Relaxed surfaces of RuIrSi2MgLi (P2221)

Miller indices refer to the conventional cell with roughly a = 5.8 Å, b = 5.8 Å, c = 5.8 Å. A slab's termination, or an adsorbate's site, needn't be the most stable one. Unless it was free, the lattice is the bulk crystal's, which may come from another functional.

A (010) slab (4 Ir, 4 Li, 4 Mg, 4 Ru and 8 Si atoms), relaxed in r2SCAN:
24
Lattice="5.7673 0 0 0 5.7707 0 0 0 24.2936" pbc="T T F"
Li 2.884 4.328 7.294
Mg 0 1.443 7.412
Si 0 4.328 7.944
Si 2.884 1.443 7.965
Ru 1.45 2.894 9.154
Ir 4.317 2.892 9.17
Ir 1.45 5.764 9.17
Ru 4.317 5.763 9.154
Si 0 1.443 10.425
Si 2.884 4.328 10.401
Li 2.884 1.443 11.115
Mg 0 4.328 11.125
Mg 0 1.443 13.169
Li 2.884 4.328 13.179
Si 2.884 1.443 13.892
Si 0 4.328 13.868
Ir 1.45 0.007 15.124
Ru 4.317 0.008 15.14
Ru 1.45 2.877 15.14
Ir 4.317 2.878 15.124
Si 0 1.443 16.349
Si 2.884 4.328 16.329
Mg 0 4.328 16.881
Li 2.884 1.443 16.999

A (010) slab with H added as an adsorbate (1 H, 8 Ir, 8 Li, 8 Mg, 8 Ru and 16 Si atoms), relaxed in r2SCAN with the first 24 atoms held:
49
Lattice="5.7673 5.7707 0 -5.7673 5.7707 0 0 0 24.2936" pbc="T T F"
Li -2.884 4.328 6.044
Li 2.884 4.328 6.044
Mg 0 1.443 6.162
Mg 0 7.213 6.162
Si 0 4.328 6.694
Si -2.884 7.213 6.715
Si 2.884 7.213 6.715
Si 0 10.099 6.694
Ir -1.45 2.892 7.92
Ru 1.45 2.894 7.904
Ir -4.317 5.764 7.92
Ru -1.45 5.763 7.904
Ir 1.45 5.764 7.92
Ru 4.317 5.763 7.904
Ir -1.45 8.663 7.92
Ru 1.45 8.664 7.904
Si 0 1.443 9.175
Si -2.884 4.328 9.151
Si 2.884 4.328 9.151
Si 0 7.213 9.175
Mg 0 4.328 9.875
Li -2.884 7.213 9.865
Li 2.884 7.213 9.865
Mg 0 10.099 9.875
Mg 0 1.443 11.917
Li -2.884 4.328 11.906
Li 2.884 4.328 11.892
Mg 0 7.213 11.907
Si -0.006 4.312 12.615
Si -2.913 7.206 12.641
Si 2.913 7.221 12.641
Si 0.006 10.115 12.615
Ru -1.457 5.775 13.85
Ir 1.457 5.777 13.828
Ir -1.457 8.65 13.828
Ru 1.457 8.652 13.85
Ir -1.45 2.885 13.914
Ru 1.453 2.887 13.905
Ir -4.317 5.772 13.914
Ru 4.314 5.769 13.905
Si 0 1.443 15.104
Si -2.884 4.328 15.107
Si 2.884 4.328 15.089
Si 0 7.213 15.069
Mg 0.01 4.406 15.616
Mg -0.01 10.02 15.616
Li -2.81 7.221 15.729
Li 2.81 7.206 15.729
H 0 1.443 16.637

A (010) slab with CO added as an adsorbate (1 C, 8 Ir, 8 Li, 8 Mg, 1 O, 8 Ru and 16 Si atoms), relaxed in r2SCAN with the first 24 atoms held:
50
Lattice="5.7673 5.7707 0 -5.7673 5.7707 0 0 0 24.2936" pbc="T T F"
Li -2.884 4.328 6.044
Li 2.884 4.328 6.044
Mg 0 1.443 6.162
Mg 0 7.213 6.162
Si 0 4.328 6.694
Si -2.884 7.213 6.715
Si 2.884 7.213 6.715
Si 0 10.099 6.694
Ir -1.45 2.892 7.92
Ru 1.45 2.894 7.904
Ir -4.317 5.764 7.92
Ru -1.45 5.763 7.904
Ir 1.45 5.764 7.92
Ru 4.317 5.763 7.904
Ir -1.45 8.663 7.92
Ru 1.45 8.664 7.904
Si 0 1.443 9.175
Si -2.884 4.328 9.151
Si 2.884 4.328 9.151
Si 0 7.213 9.175
Mg 0 4.328 9.875
Li -2.884 7.213 9.865
Li 2.884 7.213 9.865
Mg 0 10.099 9.875
Mg 0.001 1.448 11.915
Li -2.879 4.328 11.924
Li 2.88 4.323 11.922
Mg -0.005 7.213 11.915
Si -0.002 4.327 12.615
Si -2.883 7.218 12.644
Si 2.884 7.219 12.64
Si -0.001 10.099 12.625
Ir -1.45 2.881 13.875
Ru 1.449 2.88 13.895
Ir -4.32 5.776 13.87
Ru -1.45 5.78 13.89
Ir 1.449 5.778 13.861
Ru 4.319 5.777 13.883
Ir -1.447 8.654 13.882
Ru 1.446 8.652 13.891
Si -0.002 1.437 15.091
Si -2.887 4.33 15.073
Si 2.884 4.336 15.073
Si 0.004 7.212 15.091
Mg 0.002 4.335 15.628
Li 2.881 7.21 15.742
Mg -0.002 10.098 15.688
Li -2.885 7.211 15.75
C 0.138 10.566 17.835
O 0.212 10.82 18.94

A (010) slab with CO added as an adsorbate (1 C, 8 Ir, 8 Li, 8 Mg, 1 O, 8 Ru and 16 Si atoms), relaxed in r2SCAN with the first 24 atoms held:
50
Lattice="5.7673 5.7707 0 -5.7673 5.7707 0 0 0 24.2936" pbc="T T F"
Li -2.884 4.328 6.044
Li 2.884 4.328 6.044
Mg 0 1.443 6.162
Mg 0 7.213 6.162
Si 0 4.328 6.694
Si -2.884 7.213 6.715
Si 2.884 7.213 6.715
Si 0 10.099 6.694
Ir -1.45 2.892 7.92
Ru 1.45 2.894 7.904
Ir -4.317 5.764 7.92
Ru -1.45 5.763 7.904
Ir 1.45 5.764 7.92
Ru 4.317 5.763 7.904
Ir -1.45 8.663 7.92
Ru 1.45 8.664 7.904
Si 0 1.443 9.175
Si -2.884 4.328 9.151
Si 2.884 4.328 9.151
Si 0 7.213 9.175
Mg 0 4.328 9.875
Li -2.884 7.213 9.865
Li 2.884 7.213 9.865
Mg 0 10.099 9.875
Mg -0.008 1.414 11.915
Li -2.895 4.33 11.91
Li 2.921 4.354 11.9
Mg 0.002 7.205 11.925
Si -0.01 4.334 12.614
Si -2.864 7.171 12.647
Si 0.003 10.087 12.628
Si 2.882 7.195 12.659
Ru 1.467 2.88 13.803
Ir -1.449 2.885 13.86
Ir -4.31 5.76 13.891
Ru -1.444 5.759 13.921
Ir 1.444 5.76 13.881
Ru 4.32 5.764 13.908
Ir -1.449 8.633 13.869
Ru 1.455 8.636 13.893
Si 0.016 1.471 15.05
Si -2.875 4.31 15.095
Si 2.874 4.307 15.05
Si 0.002 7.201 15.107
Mg -0.005 10.058 15.633
Mg 0.013 4.286 15.798
Li 2.868 7.198 15.751
Li -2.93 7.19 15.962
C 0.689 2.423 16.836
O 1.543 1.889 17.505

A (010) slab with CO added as an adsorbate (1 C, 8 Ir, 8 Li, 8 Mg, 1 O, 8 Ru and 16 Si atoms), relaxed in r2SCAN with the first 24 atoms held:
50
Lattice="5.7673 5.7707 0 -5.7673 5.7707 0 0 0 24.2936" pbc="T T F"
Li -2.884 4.328 6.044
Li 2.884 4.328 6.044
Mg 0 1.443 6.162
Mg 0 7.213 6.162
Si 0 4.328 6.694
Si -2.884 7.213 6.715
Si 2.884 7.213 6.715
Si 0 10.099 6.694
Ir -1.45 2.892 7.92
Ru 1.45 2.894 7.904
Ir -4.317 5.764 7.92
Ru -1.45 5.763 7.904
Ir 1.45 5.764 7.92
Ru 4.317 5.763 7.904
Ir -1.45 8.663 7.92
Ru 1.45 8.664 7.904
Si 0 1.443 9.175
Si -2.884 4.328 9.151
Si 2.884 4.328 9.151
Si 0 7.213 9.175
Mg 0 4.328 9.875
Li -2.884 7.213 9.865
Li 2.884 7.213 9.865
Mg 0 10.099 9.875
Mg 0.014 1.484 11.913
Li -2.908 4.305 11.89
Li 2.802 4.297 11.912
Mg -0.007 7.226 11.91
Si 2.851 7.237 12.612
Si -0.012 10.093 12.569
Si 0.002 4.328 12.667
Si -2.952 7.248 12.685
Ru -1.481 5.786 13.835
Ru 4.287 5.774 13.798
Ir -1.489 8.675 13.842
Ir -1.468 2.897 13.865
Ir -4.343 5.773 13.874
Ir 1.431 5.784 13.896
Ru 1.432 8.665 13.867
Ru 1.434 2.925 14.192
Si -0.126 1.315 15.051
Si -2.9 4.337 15.101
Si -0.029 7.253 15.076
Si 2.972 4.437 15.156
Mg -0.029 10.037 15.643
Li 2.807 7.237 15.747
Li -2.767 7.136 15.796
Mg -0.152 4.687 15.866
C 0.766 2.579 16.061
O 0.609 3.29 17.09
